Relaxed structures from a DFT study of an O vacancy near the interface of SiO2 on 4H-SiC(1-100)

They can include metastable forms and reference structures, such as a clean host or a free molecule. Learned potentials proposed many of the starting structures, and made any amorphous part.

A periodic cell (C80H4O68Si112), relaxed in HSE06:
264
Lattice="12.3112 0 0 0 10.0772 0 -0.1149 0.7693 25.09" pbc="T T T"
Si 4.482 5.26 0.121
C 4.592 7.181 0.139
Si 7.605 5.162 0.184
C 7.755 7.067 0.196
C 1.476 7.183 0.242
H 3.022 10.023 0.175
Si 1.449 5.292 0.308
Si 10.729 5.141 0.364
C 10.73 7.033 0.375
C 6.043 4.57 1.026
Si 6.151 7.76 1.045
Si 6.077 2.687 1.13
Si 2.995 2.782 1.077
C 9.131 4.536 1.134
Si 3.047 7.754 1.126
Si 12.274 2.646 1.168
Si 9.167 2.691 1.234
C 12.28 4.532 1.184
C 3.008 4.672 1.161
Si 9.201 7.752 1.203
Si 12.268 7.757 1.19
C 3.03 9.622 1.198
C 6.154 9.646 1.16
C 9.179 9.648 1.19
C 12.22 9.635 1.205
Si 1.487 0.19 2.043
Si 4.578 0.199 2.017
C 1.514 2.083 2.022
C 4.524 2.099 1.98
Si 7.649 0.184 2.092
Si 10.709 0.182 2.104
C 7.613 2.081 2.066
C 10.725 2.077 2.079
C 6.137 7.111 2.845
Si 3.03 5.244 2.931
Si 6.089 5.211 2.857
Si 9.165 5.208 2.916
C 3.044 7.132 2.913
C 12.275 7.098 2.947
Si 12.269 5.198 2.951
C 9.197 7.104 2.951
Si 1.502 2.703 3.807
Si 4.552 2.705 3.78
Si 7.635 2.703 3.824
Si 10.727 2.701 3.837
C 1.5 4.593 3.836
C 4.569 4.596 3.792
C 7.625 4.591 3.793
C 10.713 4.588 3.817
Si 1.504 7.743 3.821
Si 4.593 7.748 3.775
Si 7.652 7.731 3.808
Si 10.737 7.728 3.838
C 1.49 9.632 3.821
C 4.583 9.638 3.799
C 7.656 9.619 3.846
C 10.724 9.617 3.858
Si 3.037 0.181 4.694
Si 6.111 0.184 4.703
Si 9.191 0.179 4.733
Si 12.27 0.182 4.721
C 3.031 2.077 4.692
C 6.094 2.078 4.68
C 9.184 2.077 4.715
C 12.271 2.079 4.706
Si 1.496 5.224 5.61
Si 4.576 5.224 5.572
Si 7.646 5.223 5.577
Si 10.726 5.223 5.594
C 1.503 7.118 5.604
C 4.589 7.121 5.564
C 7.658 7.115 5.584
C 10.738 7.113 5.609
Si 6.11 2.702 6.449
Si 3.031 2.703 6.463
Si 9.197 2.704 6.487
Si 12.267 2.705 6.479
C 3.042 4.595 6.489
C 6.108 4.59 6.455
C 9.192 4.593 6.476
C 12.259 4.595 6.494
Si 3.05 7.74 6.477
Si 6.124 7.743 6.465
Si 9.198 7.741 6.487
Si 12.272 7.74 6.499
C 3.037 9.629 6.474
C 6.121 9.631 6.475
C 9.203 9.63 6.502
C 12.272 9.629 6.495
C 4.577 2.077 7.319
C 7.65 2.079 7.345
Si 4.58 10.259 7.348
C 1.487 2.079 7.354
C 10.74 2.087 7.391
Si 1.497 10.261 7.372
Si 7.662 10.263 7.367
Si 10.742 10.265 7.393
Si 6.114 5.224 8.223
C 6.139 7.117 8.235
Si 3.045 5.222 8.276
Si 9.202 5.228 8.257
Si 12.255 5.225 8.278
C 3.055 7.117 8.265
C 9.205 7.121 8.264
C 12.268 7.118 8.285
Si 1.48 2.698 9.124
Si 4.585 2.705 9.071
Si 7.655 2.708 9.113
C 1.481 4.588 9.149
C 7.648 4.596 9.086
Si 4.618 7.733 9.133
Si 7.67 7.749 9.144
C 4.591 9.617 9.113
C 7.676 9.634 9.14
Si 10.746 2.713 9.18
C 4.602 4.594 9.157
C 10.723 4.605 9.208
Si 1.507 7.742 9.151
Si 10.726 7.748 9.18
C 1.495 9.63 9.153
C 10.752 9.638 9.174
C 3.047 2.048 9.907
C 6.101 2.071 9.95
C 9.189 2.08 10.011
Si 3.056 10.229 10.001
Si 6.123 10.266 9.985
Si 9.214 10.275 10.043
C -0.021 2.098 10.105
Si -0.028 10.27 10.087
Si 7.646 5.236 10.832
Si 1.477 5.236 10.921
C 1.515 7.127 10.932
C 4.668 7.116 10.918
C 7.68 7.136 10.929
Si 4.647 5.222 10.966
Si 10.716 5.258 11.019
C 10.71 7.151 10.989
Si 3.034 2.701 11.606
Si 6.063 2.679 11.703
C 3.036 4.59 11.732
Si 9.206 2.687 11.78
C 6.206 4.552 11.841
C 9.117 4.566 11.77
Si 3.114 7.701 11.761
Si -0.034 7.76 11.813
Si 6.177 7.809 11.825
C 3.076 9.572 11.781
C 6.137 9.683 11.752
C 9.225 9.701 11.838
Si -0.016 2.753 11.922
C -0.05 4.651 11.944
Si 9.174 7.824 11.866
C -0.019 9.626 11.89
C 4.512 2.097 12.592
C 7.601 2.126 12.623
Si 4.591 10.284 12.641
C 1.613 2.054 12.65
C 10.73 2.093 12.708
Si 1.576 10.223 12.686
Si 7.648 10.338 12.66
Si 10.767 10.3 12.805
O 8.698 4.945 13.124
O 3.3 6.934 13.213
O 12.223 7.098 13.314
Si 3.006 5.346 13.431
Si 7.157 4.451 13.5
O 6.394 7.515 13.454
O 8.978 7.574 13.497
Si 0.094 5.511 13.644
H 10.661 2.491 13.729
O 2.115 2.537 13.929
O 7.315 2.841 13.86
H 4.631 9.829 14.045
Si 3.753 2.791 14.126
O 1.59 5.269 14.181
O 1.762 9.71 14.212
O 7.612 9.736 14.176
O 4.007 4.413 14.313
Si 7.667 8.11 14.326
O 10.856 9.875 14.393
O 6.639 5.134 14.832
O 11.491 5.111 14.915
O 4.155 2.122 15.512
O 2.835 7.739 15.748
Si 1.808 9.004 15.661
O 7.689 7.843 15.92
Si 11.231 9.449 15.92
O 0.278 8.552 15.968
Si 6.166 5.154 16.372
O 11.159 3.106 16.536
Si 11.466 4.692 16.481
O 5.123 6.393 16.496
O 9.993 8.709 16.618
O 2.35 10.103 16.733
Si 4.023 7.51 16.843
O 11.581 0.629 16.863
O 5.563 3.767 16.942
Si 4.255 2.844 16.956
O 4.671 9.001 17.104
O 7.524 5.248 17.193
O 10.239 5.452 17.186
Si 8.54 8.364 17.237
O 3.057 3.877 17.282
O 0.554 4.915 17.32
Si 11.813 2.035 17.554
Si 3.648 10.14 17.713
O 1.054 2.404 17.825
O 4.274 1.544 17.929
Si 1.635 3.907 18.032
Si 8.855 5.531 18.016
O 7.812 9.642 17.975
O 3.271 7.101 18.224
O 8.698 7.141 18.324
O 11.157 2.175 19.017
O 8.894 4.369 19.165
O 3.214 9.598 19.179
Si 8.045 10.208 19.512
O 1.921 4.242 19.601
Si 3.351 8.023 19.555
O 9.619 9.808 19.643
O 7.924 1.79 19.801
O 4.831 7.78 20.143
Si 8.587 3.255 20.331
O 11.715 8.171 20.357
O 2.101 7.629 20.473
O 7.03 9.32 20.474
Si 11.337 2.185 20.625
Si 10.693 9.384 20.769
O 11.547 0.649 21.107
O 9.937 2.822 21.122
Si 1.284 4.34 21.108
O 0.442 5.748 21.11
Si 0.633 7.36 21.083
Si 6.118 8.078 21.068
O 0.246 3.084 21.208
O 6.935 6.683 21.247
O 7.79 4.182 21.439
O 9.687 8.962 21.952
Si 7.798 5.648 22.164
O 9.236 6.422 22.36
O 5.48 8.358 22.52
O 0.623 7.931 22.578
Si 9.373 7.885 23.078
O 2.926 8.99 23.126
Si 2.61 4.503 23.379
Si 4.464 8.935 23.611
O 3.98 5.423 23.694
O 7.299 5.469 23.708
Si 1.4 8.811 23.661
O 0.76 10.32 23.708
O 4.959 10.497 23.74
O 7.637 0.893 23.871
O 10.478 0.862 23.908
O 1.363 5.434 23.89
O 7.999 8.232 23.915
H 10.667 5.494 24.044
O 10.643 8.11 24.062
O 2.777 3.28 24.513
Si 11.963 1.038 24.582
Si 6.162 1.113 24.56
Si 9.056 1.202 24.616
O 5.948 2.72 24.744
O 12.185 2.655 24.779
O 9.066 2.821 24.824

A periodic cell (C160H8O137Si224, charge +2), relaxed in HSE06:
529
Lattice="12.3112 10.0772 0 -12.3112 10.0772 0 -0.1149 0.7693 25.09" pbc="T T T"
Si -4.687 5.17 0.191
Si 4.704 5.368 0.239
C -4.538 7.074 0.206
C 7.785 7.081 0.222
C -7.693 7.199 0.169
C 1.498 7.189 0.223
C 4.645 7.229 0.174
H -9.255 10.017 0.202
H 3.05 10.037 0.179
Si -4.635 15.253 0.216
Si 4.536 15.36 0.184
Si 1.417 5.331 0.275
Si 1.495 15.375 0.331
C 1.505 17.267 0.254
Si -1.577 5.145 0.354
C -1.562 7.037 0.359
Si -1.538 15.226 0.369
C -1.555 17.118 0.379
C -3.155 4.541 1.134
C 3.063 4.62 1.059
Si -6.134 7.768 1.07
Si 3.073 7.772 1.134
Si 6.208 7.8 1.087
Si 3.039 12.868 1.127
C -6.173 14.66 1.111
C 6.084 14.658 1.062
Si -0.006 2.636 1.174
Si -3.115 2.697 1.24
C -0.001 4.53 1.152
Si -9.24 7.758 1.151
Si -3.09 7.758 1.206
Si -0.035 7.771 1.186
Si 9.238 7.762 1.222
C -9.249 9.632 1.23
C -0.063 9.642 1.199
C 3.056 9.631 1.2
C -6.125 9.653 1.184
C -3.106 9.653 1.196
C 6.189 9.671 1.176
C 9.211 9.657 1.198
Si -0.001 12.732 1.176
Si -6.177 12.763 1.18
Si -3.102 12.774 1.249
Si 6.109 12.775 1.153
C -3.128 14.62 1.152
C 0.007 14.617 1.192
C 3.048 14.759 1.196
Si -0.016 17.832 1.2
C -0.062 19.713 1.214
Si 3.064 2.646 1.279
Si 4.607 10.286 2.033
C 1.544 12.165 2.037
C 4.562 12.18 2.009
C -1.552 2.082 2.081
C 1.523 2.065 2.079
Si -10.805 10.242 2.076
Si -7.689 10.251 2.062
Si -4.627 10.264 2.113
Si -1.575 10.265 2.11
Si 1.512 10.276 2.05
Si 7.685 10.276 2.109
Si 10.738 10.262 2.116
C -7.705 12.156 2.075
C -4.652 12.162 2.093
C -1.549 12.157 2.087
C 7.648 12.168 2.079
Si -6.191 5.217 2.885
Si -3.125 5.213 2.922
Si -0.021 5.202 2.943
Si 3.06 5.231 2.927
Si 6.151 5.224 2.916
C -6.151 7.115 2.864
C -0.016 7.098 2.934
C 3.067 7.112 2.895
C 6.169 7.121 2.869
Si -3.108 15.291 2.938
C 3.066 17.213 2.934
C -3.092 7.107 2.951
Si -0.013 15.277 2.965
Si 3.058 15.326 2.962
C -3.088 17.186 2.965
C -0.013 17.177 2.956
Si -1.56 2.702 3.845
C -4.656 4.594 3.806
C -1.569 4.589 3.808
C 1.53 4.586 3.812
C 4.596 4.593 3.788
Si -7.695 7.742 3.802
Si -4.637 7.733 3.822
Si -1.556 7.731 3.841
Si 1.522 7.741 3.82
Si 4.618 7.748 3.786
Si 7.684 7.74 3.831
C -10.8 9.626 3.844
C -7.7 9.63 3.831
C 1.515 9.626 3.819
C 4.603 9.634 3.804
Si -7.711 12.776 3.85
Si -1.553 12.779 3.849
Si 1.527 12.783 3.824
Si 4.581 12.786 3.804
Si 7.662 12.784 3.839
C -4.642 14.67 3.825
C -1.567 14.666 3.83
C 4.597 14.676 3.812
Si 1.525 17.814 3.843
Si 1.517 2.694 3.854
C -4.628 9.621 3.861
C -1.561 9.618 3.859
C 7.681 9.626 3.856
C 10.748 9.621 3.866
Si -4.637 12.781 3.854
C 1.525 14.671 3.852
Si -1.549 17.808 3.853
Si -0.022 0.178 4.739
C -0.024 2.077 4.722
Si -9.251 10.251 4.719
Si -6.17 10.257 4.729
Si -3.093 10.256 4.745
Si -0.017 10.258 4.727
Si 3.058 10.259 4.703
Si 6.133 10.262 4.713
Si 9.215 10.26 4.745
C -9.254 12.152 4.714
C -6.175 12.153 4.715
C -3.093 12.153 4.728
C -0.014 12.154 4.714
C 3.055 12.153 4.701
C 6.121 12.155 4.691
C 9.211 12.157 4.719
Si -4.646 5.224 5.59
Si -1.567 5.224 5.593
Si 1.518 5.225 5.608
Si 4.591 5.227 5.584
C -7.705 7.118 5.583
C -4.636 7.115 5.593
C -1.557 7.113 5.606
C 1.52 7.116 5.596
C 4.603 7.12 5.566
C 7.677 7.117 5.599
Si -4.637 15.303 5.604
Si -1.563 15.3 5.609
Si 1.515 15.299 5.628
Si 4.596 15.299 5.592
C -1.556 17.191 5.619
C 1.519 17.192 5.619
Si -0.031 2.704 6.492
C -3.099 4.593 6.475
C -0.032 4.593 6.482
C 3.059 4.592 6.485
Si -6.17 7.74 6.481
Si -3.098 7.741 6.492
Si -0.025 7.74 6.499
Si 3.064 7.741 6.48
Si 6.139 7.744 6.476
C -9.257 9.625 6.489
C -6.17 9.628 6.491
C -3.089 9.629 6.508
C -0.022 9.627 6.496
C 3.052 9.627 6.476
C 6.135 9.63 6.479
C 9.219 9.63 6.507
Si -9.262 12.777 6.485
Si -6.174 12.779 6.477
Si -3.09 12.781 6.502
Si -0.026 12.781 6.489
Si 3.05 12.779 6.475
Si 6.13 12.778 6.461
Si 9.215 12.781 6.494
C -6.188 14.668 6.461
C -3.096 14.67 6.491
C -0.035 14.67 6.503
C 3.06 14.669 6.499
C 6.128 14.665 6.465
Si -3.095 17.82 6.5
Si -0.024 17.815 6.514
Si 3.066 17.813 6.493
C -0.024 19.703 6.506
C -7.715 12.152 7.33
C 4.594 12.151 7.325
C 7.669 12.155 7.349
C -1.557 2.086 7.395
C 1.501 2.075 7.357
Si -10.799 10.257 7.382
Si -7.714 10.255 7.363
Si -4.63 10.261 7.378
Si -1.552 10.264 7.398
Si 1.513 10.261 7.375
Si 4.593 10.258 7.354
Si 7.675 10.262 7.371
Si 10.756 10.264 7.401
C -4.636 12.155 7.359
C -1.551 12.162 7.398
C 1.504 12.153 7.357
C -6.163 7.113 8.246
C 6.144 7.115 8.241
Si -6.189 15.301 8.234
Si 6.125 15.299 8.235
Si -3.1 5.227 8.257
Si -0.046 5.225 8.271
Si 3.057 5.222 8.276
C -3.097 7.119 8.264
C -0.035 7.117 8.279
C 3.063 7.115 8.261
Si -3.097 15.304 8.269
Si -0.046 15.3 8.288
Si 3.058 15.296 8.287
C -3.098 17.197 8.27
C -0.035 17.192 8.293
C 3.066 17.19 8.274
Si 1.489 2.694 9.123
C -4.651 4.593 9.09
C 1.492 4.585 9.133
Si -7.686 7.728 9.145
Si 1.515 7.743 9.144
Si 4.621 7.73 9.14
Si 7.676 7.747 9.149
C -7.711 9.612 9.124
C -4.625 9.631 9.145
C 4.597 9.613 9.117
C 7.681 9.632 9.138
Si -7.715 12.779 9.081
Si -4.642 12.783 9.125
Si 1.491 12.772 9.126
Si 4.596 12.78 9.078
Si 7.666 12.784 9.117
C -4.654 14.671 9.092
Si -1.558 2.711 9.181
C -1.581 4.603 9.196
C 4.608 4.592 9.162
Si -4.632 7.746 9.151
Si -1.579 7.748 9.178
C -10.807 9.626 9.156
C -1.55 9.636 9.173
C 1.504 9.628 9.15
C 10.758 9.635 9.174
Si -1.554 12.789 9.188
C -1.581 14.681 9.214
C 1.492 14.662 9.15
C 4.612 14.668 9.166
Si -1.579 17.823 9.187
Si 1.517 17.816 9.157
C -9.257 12.12 9.904
C 3.056 12.121 9.906
Si -9.248 10.222 10.008
Si 3.062 10.225 10.005
Si -6.178 10.262 9.991
Si -3.09 10.273 10.045
Si 6.13 10.264 9.986
Si 9.216 10.273 10.039
C -6.198 12.144 9.952
C 6.112 12.146 9.951
C -3.111 12.156 10.018
C 9.197 12.156 10.012
C -0.013 2.094 10.097
Si -0.02 10.271 10.081
C -0.011 12.174 10.104
Si -0.022 20.344 10.08
Si -4.663 5.233 10.837
Si -4.665 15.311 10.838
Si 1.481 5.235 10.896
C -7.644 7.111 10.928
C -4.629 7.132 10.932
C 1.516 7.125 10.917
C 4.66 7.111 10.924
C 7.677 7.133 10.929
Si 1.482 15.31 10.918
C 1.519 17.2 10.932
Si 4.645 5.219 10.975
Si -1.599 5.257 10.999
C -1.603 7.15 10.982
Si -1.595 15.333 11.02
Si 4.649 15.295 10.977
C -1.603 17.227 10.992
Si -9.279 12.775 11.597
Si 3.036 12.775 11.602
C 3.026 4.585 11.73
C 6.137 9.678 11.749
Si -6.242 12.752 11.701
Si 6.067 12.752 11.703
C 3.034 14.662 11.737
C -3.192 4.564 11.772
Si 3.103 7.694 11.765
Si -6.135 7.804 11.826
Si -0.032 7.766 11.791
Si 6.17 7.805 11.819
C -9.237 9.566 11.791
C 3.073 9.566 11.786
C -6.172 9.678 11.756
C -3.088 9.696 11.833
C 9.217 9.695 11.826
Si -3.101 12.764 11.788
Si 9.207 12.763 11.782
C -6.107 14.624 11.842
C -3.195 14.642 11.778
C 6.207 14.625 11.847
Si -0.031 17.836 11.806
Si 3.111 17.769 11.773
Si -0.015 2.75 11.907
C -0.048 4.645 11.89
Si -3.138 7.82 11.868
C -0.02 9.627 11.877
Si -0.012 12.83 11.919
C -0.047 14.726 11.926
Si -3.142 17.896 11.867
C -0.021 19.701 11.874
C 1.611 2.051 12.639
Si -7.719 10.28 12.643
Si 4.591 10.278 12.639
C 1.614 12.128 12.643
C -7.798 12.171 12.576
C -4.708 12.199 12.626
C 4.515 12.167 12.581
C 7.603 12.2 12.626
C -1.576 2.086 12.698
Si -10.746 10.223 12.676
Si 1.568 10.224 12.679
Si -4.662 10.334 12.662
Si 7.646 10.335 12.658
C -1.575 12.167 12.706
Si -1.55 10.297 12.786
Si 10.757 10.292 12.77
O -3.62 4.945 13.124
O -3.623 15.02 13.13
O 3.25 6.918 13.219
O 3.283 16.996 13.224
O -0.075 7.103 13.29
O -0.074 17.18 13.307
Si 2.956 5.329 13.433
O 6.371 7.504 13.446
Si 2.986 15.407 13.442
O -5.925 7.504 13.454
O -3.341 7.57 13.5
Si -5.162 14.52 13.501
Si 7.153 14.524 13.507
O -3.354 17.645 13.496
Si 0.058 5.504 13.56
Si 0.08 15.585 13.614
H -1.646 2.473 13.722
H -1.641 12.557 13.731
O 2.116 2.52 13.923
O 2.118 12.603 13.922
O -5.002 12.912 13.863
O 7.317 12.913 13.864
H 4.631 9.825 14.044
H -7.681 9.835 14.05
Si -8.556 12.859 14.1
Si 3.757 12.851 14.113
O 1.523 5.229 14.173
O -10.601 9.732 14.213
O -4.702 9.73 14.177
O 1.723 9.722 14.213
O 7.601 9.729 14.172
O 1.561 15.323 14.185
O 3.968 4.406 14.317
Si -4.656 8.105 14.323
Si 7.64 8.103 14.314
O 10.803 9.828 14.345
O 3.999 14.475 14.316
O -1.492 9.849 14.364
O -1.02 5.075 14.69
O -5.702 15.19 14.833
O -0.926 15.183 14.811
O -5.663 5.117 14.854
O -8.125 12.172 15.474
O 4.171 12.155 15.485
O 2.773 7.751 15.746
Si 1.746 9.015 15.657
O 2.764 17.838 15.742
Si 1.74 19.097 15.655
O -4.661 7.838 15.92
O 7.622 7.829 15.909
Si -1.135 9.444 15.893
Si -1.158 19.477 15.864
O 0.222 8.548 15.964
O 0.217 18.623 15.958
Si -1.092 4.683 16.242
O -1.387 3.097 16.379
O -7.274 6.421 16.419
O 5.067 6.426 16.438
Si -0.98 14.778 16.373
Si 6.066 15.249 16.354
Si -6.213 15.254 16.354
O -1.299 13.195 16.46
O -2.367 8.711 16.61
O -2.381 18.74 16.584
O -10.05 10.121 16.741
O 2.271 10.105 16.748
Si -8.345 7.545 16.816
Si 3.981 7.539 16.813
O -0.81 10.719 16.812
O 11.44 10.69 16.784
O 0.372 4.945 16.948
Si -8.114 12.926 16.897
Si 4.178 12.919 16.91
O 5.465 13.867 16.936
O -2.254 5.443 17.04
O -6.852 13.895 16.963
O 2.937 3.87 17.086
O -7.705 9.046 17.07
O 4.611 9.032 17.098
O 2.942 13.937 17.105
O 0.442 15.022 17.147
O -2.189 15.544 17.106
Si -3.82 8.384 17.228
Si 8.477 8.356 17.214
O -4.891 15.355 17.221
O -4.962 5.312 17.282
Si -0.702 2.046 17.389
Si -0.627 12.138 17.479
O 0.851 2.458 17.612
Si 1.448 3.948 17.615
Si -8.735 10.166 17.698
Si 3.576 10.161 17.711
O 0.921 12.519 17.733
Si 1.522 14.019 17.847
O 7.766 9.649 17.945
O -8.159 11.672 17.919
O 4.168 11.652 17.93
Si -3.57 5.561 17.985
O -4.558 9.66 17.961
Si -3.533 15.628 17.997
O 3.261 7.095 18.208
O 3.255 17.21 18.216
O -3.636 7.165 18.325
O -3.672 17.235 18.326
O -1.329 2.197 18.872
O -1.294 12.259 18.94
O -3.456 4.39 19.133
O 1.539 4.488 19.194
O -9.128 9.629 19.175
O 3.171 9.594 19.184
O -3.482 14.482 19.155
O 1.801 14.433 19.381
Si 3.331 8.021 19.532
Si -8.993 8.052 19.547
Si 7.958 10.227 19.475
Si -4.354 10.258 19.489
O -2.778 9.884 19.647
O 9.539 9.864 19.662
O 7.789 11.893 19.73
O -4.489 11.915 19.776
O -7.53 7.808 20.17
O 4.777 7.763 20.181
O -0.621 8.342 20.313
Si -3.81 13.37 20.312
Si 8.438 13.354 20.273
Si 0.547 4.549 20.389
O 2.046 7.583 20.413
O 6.963 9.332 20.445
O 2.053 17.751 20.447
O -0.647 18.27 20.36
Si -1.198 2.124 20.469
O -5.345 9.363 20.462
Si -1.07 12.325 20.539
Si -1.701 9.497 20.765
Si -1.683 19.46 20.754
O -0.01 3.204 20.941
Si 1.2 14.458 20.877
O 0.147 5.919 20.995
Si 0.575 7.54 21.028
O 11.502 10.75 21.024
O 0.162 13.231 21.029
O -2.536 2.766 21.057
Si -6.231 8.112 21.07
Si 6.089 8.082 21.068
O -0.838 10.82 21.102
O -2.458 12.936 21.088
O 0.394 15.86 21.061
Si 0.6 17.463 21.071
O -5.399 6.725 21.241
O 6.918 6.703 21.263
O -4.582 14.289 21.445
O 7.71 14.298 21.403
O -2.648 8.987 21.953
O 9.658 8.991 21.968
O 2.426 14.249 21.951
Si -4.552 5.68 22.155
Si -4.528 15.746 22.181
O -3.095 6.437 22.336
O -3.087 16.519 22.365
O -6.819 8.387 22.541
O 5.488 8.371 22.534
O 0.644 7.94 22.563
O 0.62 18.012 22.577
Si -2.951 7.896 23.07
O -9.369 8.984 23.138
O 2.953 8.99 23.141
Si -2.941 17.976 23.092
Si 2.743 14.601 23.498
Si -7.834 8.948 23.637
Si 4.496 8.968 23.626
O -5.006 5.486 23.711
Si 1.421 8.838 23.653
O -11.528 10.316 23.704
O 0.771 10.33 23.694
O -4.995 15.569 23.743
Si 1.416 18.877 23.662
O 1.567 5.368 23.846
O 4.291 5.417 23.822
O -7.35 10.516 23.777
O 4.984 10.521 23.759
O 4.095 15.507 23.765
O -4.309 8.245 23.924
O 8.002 8.246 23.939
O -1.817 10.948 23.916
O -4.665 10.99 23.889
O 7.667 10.985 23.881
O 10.514 10.96 23.914
O 1.463 15.514 23.921
H -1.628 5.5 24.031
O -1.663 8.101 24.041
H -1.612 15.584 24.047
O -1.666 18.205 24.067
Si 2.949 4.67 24.269
Si -0.311 1.034 24.591
Si -0.331 11.133 24.581
Si -6.135 11.202 24.587
Si 6.197 11.213 24.575
Si -3.239 11.291 24.627
Si 9.088 11.289 24.625
O 2.862 13.353 24.571
O -9.359 13.207 24.692
O -0.052 2.653 24.785
O -0.092 12.743 24.784
O -6.35 12.813 24.789
O 5.982 12.816 24.762
O -3.224 12.91 24.838
O 9.102 12.909 24.83
